Crystal record: NbMoF6 (Fm-3m)

This crystal was derived from VMoF6 (R-3; itself a constructed crystal) by replacing V by Nb.

Structure relaxed by PBEsol in the program VASP. Also run on that structure: EV93 (VASP). Relaxed separately: the machine-learned potential PET-OMat-S and r2SCAN (GPAW).

Computing times, on virtual CPUs of a shared Intel Xeon server
Method | k-points | One run
PBEsol (VASP) | 9×9×9 | not given
EV93 (VASP) | 9×9×9 | not given
r2SCAN (GPAW) | 9×9×9 | 14 min on 8 CPUs
HSE12s (VASP) | 5×5×5 | not given
HSE06 (VASP) | 5×5×5 | not given
PET-OMat-S | n/a | under 1 s on 1 CPU
PBEsol+DMFT (w2dynamics) | 8×8×8 | not given
One run is the wall time to compute the 8-atom cell from scratch, at fixed geometry with those k-points, plus any analysis of its bands, orbitals and charges, which differs between methods. DMFT's k-points and times are for primitive cells, which can have fewer atoms, and one run covers its bands and all the iterations of its loop.

A machine-learned potential finds that this structure, once disturbed, distorts and gains at least 11 meV per atom. EV93 is Engel and Vosko's GGA, whose exchange was fitted to atoms' potentials and not to energies. The density of states is a broadened average over interpolated bands, and can be 20% or more from the value at the Fermi level itself. The spins were started parallel, and another order may lie lower.

data_NbMoF6
_symmetry_space_group_name_H-M 'Fm-3m'
_symmetry_Int_Tables_number 225
_cell_length_a 8.136
_cell_length_b 8.136
_cell_length_c 8.136
_cell_angle_alpha 90
_cell_angle_beta 90
_cell_angle_gamma 90
loop_
_atom_site_label
_atom_site_fract_x
_atom_site_fract_y
_atom_site_fract_z
F1 0 0 0.249
Nb1 0 0 0
Mo1 0 0 0.5

At 0 K, PET-OMat-S finds it unstable, with imaginary vibration at the zone centre (down to 36i cm⁻¹).

Property | Method and value
Formation energy (eV/atom) | PBEsol gives −2.414, r2SCAN gives −2.758
Spin moment per atom (μB) | PBEsol gives 0.12, r2SCAN gives 0.12, EV93 gives 0.13
Volume per atom (Å³) | PBEsol gives 16.83, PET-OMat-S gives 18.38, r2SCAN gives 17.35
Bulk modulus (GPa) | PET-OMat-S gives 83
Density of states at E_F (states/eV per atom) | PBEsol gives 0.58, EV93 gives 0.67

It has no band gap in PBEsol, and the states at the Fermi level are mainly Nb d. Dynamical mean-field theory (PBEsol+DMFT in w2dynamics; U = 3.7 eV and J = 0.53 eV on Mo d; U = 3.1 eV and J = 0.48 eV on Nb d; a static U of 12 eV on F p) describes the paramagnet at 600 K. Such results depend on U and J, and a gap is typically 0.6 eV off. The paramagnet is an insulator, whose states are 88% Nb and Mo d just below the gap and 91% just above. It has a gap of about 1.2 eV and unscreened d moments of up to 2.9 μB.